Relaxed structures from a DFT study of an O vacancy near the interface of amorphous HfO2 on amorphous InGaZn4O7

They can include metastable forms and reference structures, such as a clean host or a free molecule. Learned potentials proposed many of the starting structures, and made any amorphous part.

A periodic cell (Ga11Hf40In11O156Zn44, charge +2), relaxed in r2SCAN:
262
Lattice="11 0 0 0 11 0 0 0 26.5684" pbc="T T T"
O 4.328 8.601 0.131
In 2.437 2.5 0.539
O 2.846 6.453 0.63
O 10.899 7.055 0.558
O 9.66 9.718 0.849
Zn 7.204 7 1.018
O 6.716 8.882 0.988
O 1.476 4.232 1.25
O 5.954 5.506 1.241
Zn 5.8 1.804 1.405
Zn 2.861 8.28 1.541
O 5.237 10.962 1.531
O 1.857 9.862 1.651
In 7.852 10.489 1.694
Zn 4.172 5.889 1.974
Zn 10.061 7.375 2.246
Zn 3.412 10.889 2.208
O 7.727 1.523 2.291
Zn 0.08 10.068 2.307
O 2.752 1.73 2.414
O 10.643 1.01 2.546
O 5.325 3.205 2.548
O 8.351 6.596 2.547
Ga 9.306 2.222 2.659
Zn 5.571 8.963 2.712
Zn 6.436 4.708 2.894
O 4.215 7.665 2.887
Zn 0.712 4.478 2.987
O 9.821 3.81 3.216
Zn 1.159 1.556 3.58
O 10.288 8.834 3.644
O 7.09 9.892 3.63
O 0.129 6.245 3.699
In 3.713 3.155 3.815
O 3.745 5.249 3.753
O 4.133 10.361 3.994
In 9.027 5.591 4.26
Zn 5.83 0.195 4.439
O 1.64 3.339 4.358
O 2.225 8.268 4.55
O 7.119 4.758 4.638
Ga 3.612 6.881 4.672
Ga 0.46 7.799 4.699
Zn 8.442 8.999 4.774
O 5.043 1.999 5.047
O 1.512 0.301 5.055
Ga 2.811 9.934 5.159
Zn 6.382 3.275 5.575
O 8.317 7.212 5.614
O 5.075 7.345 5.718
Zn 1.068 4.658 5.795
O 10.065 4.989 6.019
Zn 6.552 6.15 6.146
O 8.929 10.392 6.056
O 2.406 6.039 6.186
O 6.038 10.816 6.414
O 0.138 7.942 6.506
Ga 1.231 1.312 6.575
Zn 9.544 3.253 6.645
O 7.851 2.392 6.74
Zn 4.702 1.247 6.81
Zn 5.343 8.931 6.809
Ga 7.747 0.443 6.938
O 0.491 2.977 6.882
O 5.373 4.478 6.877
O 3.328 9.471 6.897
Zn 10.285 9.627 7.24
O 2.88 1.144 7.425
In 9.493 6.67 7.354
Zn 3.732 5.313 7.457
Zn 2.03 7.689 7.522
O 0.128 0.34 7.676
O 7.634 5.551 7.944
O 6.326 8.338 8.391
O 5.253 2.028 8.521
In 6.524 3.714 8.504
Ga 2.696 10.476 8.479
Zn 0.713 3.936 8.695
O 10.701 5.587 8.725
O 3.512 6.902 8.733
O 9.424 8.462 8.68
O 7.712 0.293 8.753
O 1.473 9.121 8.815
O 2.645 4.174 8.887
Zn 3.327 2.369 9.204
Ga 0.265 0.972 9.407
Zn 5.768 0.542 9.63
In 6.771 6.526 9.601
Zn 4.59 8.329 9.632
O 4.212 10.261 9.623
O 2.059 0.814 9.833
O 10.695 2.654 9.757
In 7.732 9.386 9.8
O 5.376 4.96 10.055
In 10.931 8.992 10.246
Zn 8.29 1.386 10.421
O 7.377 3.157 10.432
In 3.301 5.585 10.414
O 10.113 10.951 10.357
Ga 10.325 5.949 10.46
O 8.473 6.144 10.853
O 6.238 8.089 10.908
O 0.562 7.171 11.023
O 6.94 0.04 11.106
O 4.068 2.174 11.05
Zn 5.578 3.396 11.398
In 3.336 0.051 11.536
O 9.013 8.908 11.474
Zn 8.463 4.308 11.625
O 3.75 7.343 11.573
Zn 10.78 2.654 11.729
O 10.485 4.589 11.717
O 1.565 9.92 11.946
Zn 2.042 8.066 12.093
O 2.426 4.747 12.153
Zn 9.476 10.671 12.231
O 9.108 1.645 12.286
Zn 2.747 2.742 12.4
Zn 8.293 7.436 12.493
Ga 5.191 8.043 12.551
O 4.751 9.841 12.613
Zn 6.427 10.838 12.949
O 1.025 1.904 12.968
Zn 0.625 5.486 13.055
O 5.154 4.035 13.212
O 6.541 7.05 13.386
O 3.71 1.009 13.465
O 8.208 4.145 13.546
O 1.446 7.174 13.702
Zn 1.056 10.918 13.689
O 6.558 1.654 13.808
Ga 8.288 2.311 13.849
Zn 3.5 5.028 13.807
Zn 6.512 5.132 13.937
O 9.54 6.712 13.851
O 10.214 10.015 13.888
Zn 10.757 8.152 14.264
O 7.168 9.602 14.285
O 2.937 3.212 14.429
O 10.952 4.33 14.627
O 4.508 8.172 14.63
Zn 4.083 10.304 14.567
Hf 4.811 2.248 14.698
O 2.204 9.78 14.891
Hf 1.106 2.717 14.989
O 9.327 1.566 15.175
Hf 9.279 5.296 15.299
Hf 2.576 7.749 15.366
Hf 8.75 10.341 15.375
O 3.049 5.784 15.528
Hf 6.515 7.868 15.489
O 0.956 0.885 15.624
O 7.253 5.923 15.592
O 4.764 0.69 16.016
O 5.057 3.789 16.078
O 0.626 7.958 16.094
O 8.461 8.362 16.114
O 8.184 3.797 16.212
O 7.541 0.478 16.554
O 10.24 10.011 16.649
O 1.815 3.323 16.82
Hf 1.308 10.269 16.85
O 5.365 6.559 17.009
O 5.85 9.105 16.98
O 9.797 6.027 17.104
Hf 8.737 2.103 17.184
Hf 3.356 4.654 17.203
O 2.895 8.738 17.163
Hf 6.58 4.733 17.345
Hf 10.098 8.025 17.436
Hf 5.833 0.063 17.654
O 1.937 0.661 18.106
O 10.23 3.517 18.069
Hf 4.467 7.922 18.162
O 10.121 1.028 18.286
O 7.233 2.853 18.304
Hf 0.891 2.278 18.479
O 4.89 4.285 18.538
O 2.986 6.244 18.454
O 0.386 9.308 18.621
O 7.672 5.844 18.747
O 8.768 8.642 18.932
O 7.452 0.233 19.027
O 4.695 9.876 18.964
O 5.094 1.483 19.216
O 2.298 3.791 19.211
Hf 9.566 5.12 19.165
O 0.235 6.728 19.315
Hf 9.323 10.605 19.552
O 5.574 7.408 19.847
Hf 4.168 3.226 20.095
Hf 1.803 5.623 20.146
Hf 7.625 7.63 20.24
Hf 7.179 1.975 20.252
O 8.609 3.623 20.395
Hf 1.04 8.763 20.39
O 0.555 1.955 20.467
Hf 4.339 10.961 20.564
O 2.381 10.272 20.675
O 10.886 4.635 20.783
O 2.639 7.502 20.836
O 8.938 1.119 20.855
O 8.925 6.365 20.951
O 10.841 10.328 21.027
O 3.301 1.666 21.142
O 5.904 3.402 21.109
O 3.474 4.843 21.312
O 8.344 9.508 21.306
O 6.145 0.528 21.449
Hf 9.982 2.737 21.553
Hf 4.66 7.372 21.701
Hf 1.529 0.765 21.825
O 4.747 9.427 21.879
O 10.938 7.883 22.021
O 6.721 7.941 22.146
O 1.342 5.786 22.4
Hf 10.156 5.881 22.463
Hf 6.668 9.99 22.632
O 1.498 2.979 22.746
O 5.713 5.881 22.661
O 7.857 2.537 22.781
Hf 6.49 4.06 22.938
Hf 9.935 9.856 22.857
O 10.797 1.077 23.037
O 1.307 9.675 23.082
Hf 2.738 4.399 23.205
O 10.176 3.891 23.265
O 3.606 7.443 23.434
Hf 1.563 7.623 23.416
O 8.215 5.478 23.458
O 2.614 0.738 23.635
O 4.601 3.426 23.567
O 8.296 10.868 23.571
O 8.873 8.257 23.796
Hf 7.051 7.091 24.087
O 5.757 0.631 24.239
Hf 0.35 2.558 24.502
O 10.94 6.758 24.489
O 6.128 8.938 24.508
Hf 7.708 1.482 24.615
Hf 4.111 1.711 24.601
O 2.38 5.713 24.791
O 10.647 9.86 24.94
Zn 8.947 4.349 24.96
Hf 1.816 10.409 24.999
O 2.321 3.092 25.084
O 7.085 3.517 25.067
O 5.557 6.126 25.247
O 2.056 8.418 25.277
O 9.511 1.845 25.386
Hf 3.852 7.144 25.483
O 10.74 4.185 25.721
Hf 9.82 8.076 25.651
O 3.646 0.04 25.823
O 8.181 6.949 25.887
O 0.989 1.064 26.019
Hf 5.541 10.121 26.132
Zn 5.719 4.346 26.242
Zn 10.142 0.277 26.317
O 7.248 0.376 26.346
O 4.605 2.632 26.428
Hf 1.034 5.592 26.352

A periodic cell (Ga11Hf40In11O156Zn44, charge +1, net moment 1 μB), relaxed in r2SCAN:
262
Lattice="11 0 0 0 11 0 0 0 26.5684" pbc="T T T"
O 4.394 8.607 0.032
In 2.44 2.679 0.581
O 2.918 6.464 0.638
O 10.913 7.164 0.612
O 6.724 8.992 0.95
O 9.571 9.681 0.855
O 1.962 9.979 0.989
Zn 7.326 7.128 1.143
O 1.446 4.371 1.306
O 6.133 5.575 1.302
Zn 5.78 1.785 1.365
Zn 2.855 8.361 1.377
O 5.116 10.965 1.575
In 7.861 10.564 1.727
Zn 4.387 6.02 1.966
Zn 3.216 10.975 2.106
Zn 10.131 8.134 2.152
O 5.237 3.286 2.445
O 7.582 1.494 2.496
O 2.533 1.815 2.469
O 8.794 4.166 2.614
Zn 5.475 9.133 2.566
Ga 9.167 2.398 2.674
Zn 6.812 4.356 2.694
O 8.438 7.319 2.768
O 4.157 7.809 2.834
Zn 1.471 5.131 3.07
Zn 0.962 1.924 3.636
O 3.437 5.418 3.596
O 6.986 9.921 3.633
O 0.142 6.416 3.657
In 3.721 3.228 3.8
O 10.289 9.133 3.9
O 3.93 10.597 3.966
In 9.019 5.735 4.07
Zn 5.743 0.282 4.334
O 10.078 1.861 4.286
O 1.709 3.56 4.398
O 2.172 8.361 4.55
Zn 8.216 8.726 4.523
O 7.048 4.889 4.585
Ga 3.574 7.031 4.611
Ga 0.409 7.881 4.746
Zn 10.218 10.917 4.668
O 5.04 2.091 5.013
O 1.269 0.316 5.058
Ga 2.719 10.032 5.165
Zn 6.42 3.358 5.502
O 8.258 7.183 5.663
O 5.045 7.399 5.656
Zn 1.017 4.745 5.845
O 10.017 4.954 5.818
O 8.928 10.38 6.032
Zn 9.594 3.059 6.06
Zn 6.502 6.148 6.072
O 2.394 6.108 6.23
O 6.011 10.852 6.338
Ga 1.193 1.356 6.619
O 7.828 2.381 6.627
O 0.088 7.907 6.553
Zn 5.367 8.987 6.717
Zn 4.692 1.303 6.755
Ga 7.709 0.478 6.886
O 0.469 3.009 6.863
O 5.346 4.505 6.863
O 3.302 9.495 6.866
In 9.455 6.564 7.313
Zn 10.232 9.561 7.347
O 2.863 1.136 7.37
Zn 3.699 5.299 7.474
Zn 1.99 7.667 7.543
O 0.082 0.326 7.675
O 7.621 5.519 7.965
O 6.351 8.348 8.319
In 6.549 3.684 8.447
O 5.243 2.023 8.486
Ga 2.68 10.467 8.452
O 7.71 0.271 8.706
Zn 0.653 3.884 8.677
O 10.691 5.564 8.704
O 9.408 8.399 8.725
O 3.49 6.904 8.826
O 1.44 9.117 8.792
O 2.616 4.154 8.869
Zn 3.322 2.363 9.205
Ga 0.246 0.931 9.422
Zn 4.647 8.359 9.431
Zn 5.766 0.545 9.603
In 6.757 6.476 9.603
O 4.209 10.256 9.578
O 2.054 0.783 9.806
O 10.702 2.608 9.797
In 7.725 9.356 9.78
O 5.36 4.902 10.029
In 10.954 8.95 10.3
Zn 8.292 1.352 10.416
O 7.375 3.115 10.404
In 3.296 5.521 10.446
Ga 10.308 5.91 10.447
O 10.108 10.894 10.373
O 6.075 8.017 10.837
O 8.455 6.122 10.863
O 4.085 2.102 11.031
O 0.572 7.111 11.031
O 6.925 10.992 11.077
Zn 5.585 3.354 11.379
O 8.965 8.875 11.486
In 3.346 10.99 11.523
Zn 8.436 4.267 11.624
O 10.438 4.551 11.71
Zn 10.789 2.623 11.764
O 1.596 9.803 11.906
O 2.312 4.598 12.082
O 3.729 6.919 12.06
Zn 2.075 7.961 12.154
O 9.099 1.598 12.293
Zn 9.442 10.627 12.256
Zn 2.755 2.664 12.4
Zn 8.328 7.391 12.528
Ga 5.187 7.959 12.559
O 4.739 9.753 12.579
Zn 6.409 10.786 12.941
O 1.029 1.816 12.975
Zn 0.577 5.439 13.064
O 5.151 4.017 13.179
O 6.575 7.044 13.398
O 3.73 0.947 13.459
O 8.188 4.101 13.547
Zn 3.48 5.101 13.647
Zn 1.059 10.867 13.693
O 6.549 1.618 13.788
O 1.41 7.109 13.755
Ga 8.283 2.267 13.864
Zn 6.495 5.107 13.949
O 9.568 6.66 13.859
O 10.225 9.968 13.896
Zn 10.761 8.111 14.334
O 7.191 9.601 14.3
O 2.96 3.204 14.395
O 10.942 4.256 14.625
Zn 4.095 10.267 14.591
Hf 4.815 2.241 14.693
O 4.544 8.206 14.709
O 2.198 9.729 14.872
Hf 1.147 2.685 14.998
O 9.325 1.523 15.191
Hf 9.277 5.244 15.307
Hf 2.603 7.71 15.39
Hf 8.775 10.309 15.412
O 3.11 5.751 15.475
Hf 6.537 7.856 15.524
O 0.988 0.854 15.635
O 7.258 5.894 15.594
O 4.778 0.684 16.027
O 5.094 3.761 16.078
O 0.667 7.92 16.145
O 8.488 8.333 16.132
O 8.188 3.755 16.222
O 7.557 0.45 16.581
O 10.279 9.967 16.678
O 1.854 3.296 16.82
Hf 1.337 10.24 16.868
O 5.395 6.561 17.03
O 5.895 9.1 17.031
O 9.797 5.993 17.083
Hf 8.75 2.073 17.219
Hf 3.387 4.639 17.174
O 2.937 8.744 17.159
Hf 6.603 4.724 17.371
Hf 10.147 7.974 17.492
Hf 5.842 0.066 17.679
O 1.961 0.64 18.121
O 10.256 3.488 18.079
Hf 4.491 7.926 18.187
O 10.149 1.003 18.31
O 7.265 2.868 18.34
O 2.993 6.233 18.41
Hf 0.918 2.254 18.512
O 4.904 4.282 18.541
O 0.463 9.26 18.656
O 7.702 5.841 18.755
O 8.805 8.652 18.955
O 4.698 9.888 18.988
O 7.473 0.275 19.051
O 5.087 1.499 19.235
O 2.318 3.784 19.219
Hf 9.593 5.099 19.177
O 0.2 6.654 19.238
Hf 9.329 10.615 19.608
O 5.614 7.42 19.861
Hf 4.18 3.236 20.123
Hf 1.819 5.635 20.126
Hf 7.218 2.015 20.302
Hf 7.665 7.638 20.268
O 8.658 3.63 20.433
O 0.624 1.938 20.499
Hf 1.099 8.832 20.454
Hf 4.379 10.989 20.598
O 10.934 4.636 20.797
O 2.688 7.52 20.771
O 2.425 10.316 20.755
O 8.969 1.148 20.887
O 8.952 6.36 20.968
O 5.922 3.445 21.123
O 10.868 10.367 21.065
O 3.373 1.681 21.274
O 3.468 4.85 21.312
O 8.377 9.537 21.323
O 6.187 0.553 21.458
Hf 10.062 2.744 21.581
Hf 4.694 7.408 21.713
O 4.796 9.454 21.9
Hf 1.573 0.775 21.957
O 10.961 7.892 22.012
O 6.766 7.961 22.163
O 1.365 5.827 22.406
Hf 10.19 5.893 22.485
Hf 6.729 10.02 22.643
O 5.727 5.917 22.659
O 7.834 2.562 22.804
O 1.496 2.984 22.765
Hf 10.005 9.91 22.925
O 10.775 1.119 23.042
Hf 6.49 4.099 22.974
O 1.283 9.69 23.145
Hf 2.729 4.422 23.217
O 10.192 3.908 23.289
O 3.609 7.48 23.428
O 8.245 5.52 23.495
Hf 1.561 7.673 23.456
O 4.609 3.472 23.584
O 8.327 10.9 23.62
O 2.478 0.775 23.846
O 8.918 8.313 23.824
Hf 7.103 7.13 24.122
O 5.779 0.682 24.233
O 10.938 6.781 24.515
O 6.198 8.99 24.495
Hf 7.729 1.531 24.637
Hf 4.091 1.746 24.614
Hf 0.38 2.544 24.557
O 2.387 5.725 24.799
Zn 8.996 4.369 24.989
O 10.681 9.941 25.042
O 2.346 3.141 25.095
O 7.125 3.564 25.1
O 5.601 6.126 25.243
O 2.039 8.35 25.327
O 9.54 1.837 25.419
Hf 1.867 10.387 25.402
Hf 3.881 7.117 25.456
O 10.802 4.222 25.729
Hf 9.83 8.149 25.691
O 3.764 0.103 25.842
O 8.185 7.031 25.942
Hf 5.592 10.164 26.099
O 0.997 1.19 26.173
Zn 5.786 4.401 26.296
O 7.164 0.555 26.439
O 4.597 2.698 26.433
Hf 1.02 5.699 26.368
Zn 10.206 0.32 26.497

A periodic cell (Ga11Hf40In11O156Zn44), relaxed in r2SCAN:
262
Lattice="11 0 0 0 11 0 0 0 26.5684" pbc="T T T"
O 4.529 8.511 0.1
O 10.942 7.007 0.549
O 2.985 6.424 0.672
O 9.802 9.373 0.735
Zn 0.338 10.52 0.75
In 3.024 3.032 0.883
O 6.932 9.114 0.944
Zn 7.303 7.126 1.099
Zn 5.965 1.639 1.231
O 6.179 5.5 1.317
Zn 3.002 8.374 1.403
O 1.451 4.423 1.513
O 1.862 9.839 1.619
In 8.3 10.645 1.644
O 4.98 10.979 1.55
Zn 4.366 5.895 2.065
Zn 10.145 7.895 2.185
Zn 3.134 0.119 2.314
O 4.425 3.738 2.315
O 2.217 1.902 2.46
Zn 5.662 9.256 2.499
O 8.454 7.071 2.648
O 6.971 2.321 2.732
Zn 6.392 4.175 2.722
Zn 0.481 3.052 2.759
O 9.661 3.708 2.776
O 4.375 7.874 2.804
Ga 8.821 2.038 2.912
Zn 1.579 5.492 3.204
O 0.085 6.578 3.627
O 7.085 10.091 3.599
O 3.395 5.637 3.841
O 10.194 9.157 3.893
In 3.375 3.172 3.997
In 9.016 5.574 3.967
O 3.906 10.713 4.091
Zn 5.74 0.349 4.323
O 1.442 3.758 4.36
O 7.038 4.802 4.449
Ga 3.746 7.319 4.51
O 9.5 1.692 4.63
O 2.195 8.401 4.644
Zn 8.197 8.875 4.687
Zn 10.21 10.929 4.698
Ga 0.381 8.003 4.774
O 4.897 2.193 5.015
O 1.157 0.187 5.203
Ga 2.676 10.102 5.262
Zn 6.352 3.372 5.517
O 8.181 7.178 5.6
O 5.086 7.508 5.711
O 9.879 4.961 5.816
Zn 0.856 4.759 5.947
Zn 9.492 3.047 6.041
Zn 6.488 6.162 5.999
O 8.843 10.314 6.122
O 6.003 10.958 6.32
Ga 1.078 1.359 6.616
O 2.136 6.02 6.564
O 10.985 7.948 6.559
Zn 4.602 1.304 6.757
O 7.678 2.47 6.78
O 5.34 4.597 6.846
Zn 5.383 9.095 6.773
Ga 7.697 0.537 6.908
O 0.363 3.009 6.901
O 3.397 9.637 6.92
In 9.38 6.588 7.274
O 2.768 1.213 7.394
Zn 10.187 9.588 7.402
Zn 3.657 5.301 7.481
O 10.997 0.351 7.741
Zn 1.785 7.522 7.732
O 7.606 5.539 7.991
In 6.553 3.677 8.419
O 6.341 8.405 8.36
O 5.183 2.05 8.485
Ga 2.652 10.484 8.465
O 7.681 0.301 8.732
Zn 0.633 3.923 8.682
O 10.665 5.618 8.692
O 9.38 8.404 8.783
O 1.413 9.113 8.802
O 2.589 4.148 8.933
O 3.485 6.918 8.912
Zn 3.278 2.358 9.212
Zn 4.62 8.388 9.446
Ga 0.219 0.966 9.457
Zn 5.742 0.576 9.596
In 6.718 6.49 9.601
O 4.187 10.282 9.61
O 2.023 0.766 9.838
O 10.693 2.646 9.829
In 7.703 9.379 9.806
O 5.352 4.897 10.037
In 10.927 8.977 10.329
Zn 8.269 1.362 10.431
O 7.36 3.122 10.408
Ga 10.267 5.941 10.434
O 10.093 10.92 10.422
In 3.3 5.504 10.469
O 8.419 6.143 10.874
O 6.042 8.013 10.862
O 4.061 2.102 11.048
O 6.887 0.012 11.091
O 0.535 7.13 11.05
Zn 5.572 3.348 11.362
O 8.93 8.905 11.526
In 3.335 10.993 11.534
Zn 8.41 4.281 11.617
O 10.405 4.584 11.708
Zn 10.766 2.658 11.783
O 1.589 9.792 11.926
O 2.275 4.6 12.094
O 3.714 6.878 12.138
Zn 2.062 7.947 12.161
O 9.081 1.617 12.308
Zn 9.42 10.652 12.287
Zn 2.735 2.675 12.4
Zn 8.301 7.397 12.532
Ga 5.167 7.955 12.573
O 4.717 9.747 12.604
Zn 6.395 10.78 12.948
O 1.011 1.82 12.976
Zn 0.565 5.453 13.051
O 5.134 4.009 13.168
O 6.553 7.041 13.418
O 3.703 0.943 13.474
O 8.171 4.109 13.547
Zn 3.478 5.129 13.62
Zn 1.059 10.864 13.693
O 6.537 1.616 13.797
O 1.388 7.12 13.775
Ga 8.266 2.277 13.877
O 9.548 6.668 13.861
O 10.222 9.974 13.916
Zn 6.472 5.098 13.95
Zn 10.743 8.113 14.335
O 7.179 9.601 14.308
O 2.945 3.211 14.399
O 10.932 4.257 14.613
Zn 4.087 10.267 14.607
Hf 4.8 2.24 14.682
O 4.529 8.214 14.739
O 2.188 9.734 14.89
Hf 1.129 2.681 14.983
O 9.326 1.528 15.189
Hf 9.268 5.243 15.292
Hf 2.591 7.72 15.405
Hf 8.767 10.302 15.414
O 3.107 5.76 15.453
Hf 6.529 7.848 15.525
O 0.968 0.851 15.63
O 7.253 5.886 15.593
O 4.773 0.689 16.03
O 5.099 3.767 16.051
O 8.486 8.327 16.125
O 8.185 3.745 16.209
O 0.653 7.949 16.157
O 7.554 0.459 16.566
O 10.245 9.98 16.72
O 1.839 3.303 16.809
Hf 1.31 10.247 16.876
O 5.397 6.565 17.021
O 5.891 9.098 17.024
Hf 3.386 4.635 17.129
O 9.784 5.989 17.07
Hf 8.756 2.072 17.214
O 2.921 8.76 17.18
Hf 6.612 4.721 17.356
Hf 10.139 7.959 17.501
Hf 5.855 0.061 17.666
O 1.94 0.667 18.1
O 10.258 3.497 18.053
Hf 4.484 7.922 18.184
O 10.157 1.023 18.329
O 7.275 2.864 18.334
O 2.98 6.224 18.35
Hf 0.92 2.288 18.503
O 4.909 4.285 18.498
O 0.428 9.265 18.691
O 7.702 5.826 18.752
O 8.782 8.629 18.943
O 7.502 0.251 19.031
O 4.742 9.874 18.995
O 5.139 1.483 19.216
O 2.324 3.793 19.206
Hf 9.593 5.086 19.177
O 0.192 6.634 19.2
Hf 9.36 10.582 19.578
O 5.61 7.38 19.838
Hf 4.218 3.25 20.083
Hf 1.816 5.641 20.081
Hf 7.232 1.97 20.292
Hf 7.656 7.612 20.261
O 8.66 3.598 20.418
O 0.615 2.012 20.516
Hf 1.159 8.855 20.472
O 2.431 10.386 20.574
Hf 4.399 10.988 20.578
O 2.728 7.523 20.671
O 10.932 4.631 20.781
O 8.982 1.09 20.887
O 8.954 6.349 20.97
O 3.36 1.713 21.139
O 5.937 3.392 21.117
O 10.886 10.363 21.066
O 3.531 4.907 21.24
O 8.361 9.495 21.308
O 6.191 0.524 21.473
Hf 10.009 2.719 21.615
Hf 4.69 7.356 21.688
Hf 1.597 0.806 21.831
O 4.746 9.427 21.901
O 10.98 7.91 22.027
O 6.72 7.951 22.138
O 1.399 5.837 22.353
Hf 10.199 5.844 22.491
O 5.78 5.852 22.604
Hf 6.675 9.987 22.676
O 7.899 2.504 22.757
Hf 9.935 9.805 22.849
O 1.672 9.599 22.894
O 1.671 3.027 22.97
Hf 6.544 4.04 22.975
O 10.899 1.06 23.053
Hf 2.856 4.508 23.157
O 10.284 3.901 23.251
O 3.582 7.228 23.382
O 8.258 5.411 23.486
Hf 1.535 7.62 23.462
O 2.681 0.805 23.613
O 4.628 3.425 23.597
O 8.338 10.801 23.648
O 8.881 8.158 23.734
Hf 7.117 7.051 24.062
O 5.82 0.603 24.273
O 10.981 6.62 24.482
O 6.164 8.916 24.499
Hf 7.803 1.48 24.649
Hf 4.142 1.729 24.683
Hf 0.49 2.386 24.687
O 10.889 9.481 24.663
Hf 1.956 10.343 24.843
Zn 9.114 4.132 24.924
O 2.469 5.566 24.879
O 7.137 3.499 25.019
O 5.617 6.061 25.203
O 9.54 2.05 25.264
O 2.217 8.359 25.274
O 2.446 2.827 25.48
Hf 3.916 7.062 25.473
Hf 9.856 7.992 25.628
O 3.732 10.934 25.727
O 10.935 4.098 25.771
O 0.872 0.693 25.886
O 8.145 6.974 25.897
Hf 5.628 10.12 26.115
Zn 5.975 4.417 26.267
O 4.918 2.643 26.444
Hf 1.074 5.566 26.413
O 7.2 0.595 26.495
